Relaxed surfaces of AgIrS2 (R-3m)

Miller indices refer to the conventional cell with roughly a = 3.6 Å, c = 21.4 Å. A slab's termination, or an adsorbate's site, needn't be the most stable one. Unless it was free, the lattice is the bulk crystal's, which may come from another functional.

A (01-12) slab (5 Ag, 5 Ir and 10 S atoms), relaxed in r2SCAN:
20
Lattice="3.5715 0 0 0 7.3941 0 0 0 27.6082" pbc="T T F"
S 0 3.385 7.348
Ir 1.786 2.029 7.97
Ag 0 5.578 8.219
S 0 0.55 8.524
S 1.786 2.526 10.169
Ag 1.786 4.904 10.554
Ir 0 1.164 10.828
S 1.786 7.123 11.485
S 0 1.666 13.158
Ir 1.786 0.247 13.804
Ag 0 3.944 13.804
S 0 6.221 14.45
S 1.786 0.764 16.123
Ir 0 6.724 16.78
Ag 1.786 2.984 17.054
S 1.786 5.362 17.439
S 0 7.338 19.084
Ag 0 2.31 19.389
Ir 1.786 5.859 19.638
S 0 4.502 20.26

A (0001) slab (4 Ag, 4 Ir and 8 S atoms), relaxed in r2SCAN with the first 6 atoms held:
16
Lattice="3.5715 0 0 0 6.186 0 0 0 26.2224" pbc="T T F"
Ir 1.786 1.031 10.75
Ir 0 4.124 10.75
S 0 2.062 11.922
S 1.786 5.155 11.922
Ag 0 2.062 14.301
Ag 1.786 5.155 14.301
Ag 1.786 3.556 7.134
Ag 0 5.629 7.152
S 0 0.008 9.576
S 1.786 3.084 9.582
S 0 2.065 16.675
S 1.786 5.158 16.673
Ir 0 0.001 17.883
Ir 1.786 3.097 17.883
S 1.786 1.034 19.024
S 0 4.126 19.033

A (01-15) slab (12 Ag, 12 Ir and 24 S atoms), relaxed in r2SCAN:
48
Lattice="3.5715 0 0 0 17.5494 0 0 0 29.4178" pbc="T T F"
Ag 0 16.894 8.339
S 0 4.91 8.443
S 1.786 13.823 8.37
S 1.786 10.717 8.508
S 0 1.817 8.56
Ir 1.786 3.412 8.558
Ir 0 12.313 8.554
Ag 0 6.749 9.962
Ag 1.786 15.528 10.008
S 1.786 3.185 10.793
S 0 11.966 10.761
Ir 1.786 10.474 10.92
Ir 0 1.683 10.966
S 0 8.879 11.098
S 1.786 0.114 11.157
Ag 1.786 5.317 11.949
Ag 0 14.022 12.024
S 0 1.425 13.344
S 1.786 10.185 13.292
Ir 0 8.647 13.454
Ir 1.786 17.423 13.483
S 1.786 7.084 13.589
S 0 15.861 13.58
Ag 0 3.326 14.745
Ag 1.786 12.095 14.673
S 0 8.337 15.829
S 1.786 17.11 15.838
Ir 0 15.548 15.935
Ir 1.786 6.775 15.964
S 0 5.236 16.126
S 1.786 13.996 16.074
Ag 1.786 1.399 17.394
Ag 0 10.105 17.469
S 1.786 6.543 18.32
S 0 15.307 18.26
Ir 0 4.947 18.498
Ir 1.786 13.738 18.452
S 0 12.237 18.625
S 1.786 3.456 18.657
Ag 0 17.443 19.41
Ag 1.786 8.673 19.456
Ir 1.786 3.109 20.864
S 0 4.705 20.909
Ir 0 12.009 20.86
S 1.786 13.604 20.858
S 0 1.599 21.048
S 1.786 10.511 20.975
Ag 1.786 16.077 21.079

A (0 1 -1 11) slab (7 Ag, 7 Ir and 14 S atoms), relaxed in r2SCAN with the first 12 atoms held:
28
Lattice="3.5715 0 0 1.7858 13.3806 0 0 0 27.156" pbc="T T F"
Ir 3.572 0.136 11.303
S 1.786 1.632 11.749
Ag 3.572 5.516 12.124
S 1.786 9.4 12.499
Ir 3.572 10.895 12.945
S 1.786 12.391 13.39
Ag 1.786 2.894 13.766
S 3.572 6.778 14.141
Ir 1.786 8.274 14.586
S 3.572 9.769 15.032
Ag 3.572 0.273 15.407
S 1.786 4.157 15.782
Ag 3.569 9.889 7.971
Ag 1.784 11.883 8.687
S 3.572 1.202 9.117
Ir 1.786 2.695 9.772
Ag 1.783 9.329 9.998
S 3.572 4.138 10.157
S 3.571 12.022 10.853
Ir 3.571 5.673 16.243
S 1.786 7.17 16.692
Ag 3.568 11.343 16.838
S 3.572 1.611 17.384
Ir 1.786 3.057 17.888
S 3.572 4.556 18.312
S 3.568 12.456 18.929
Ir 3.568 0.512 19.314
S 1.783 1.953 20.035
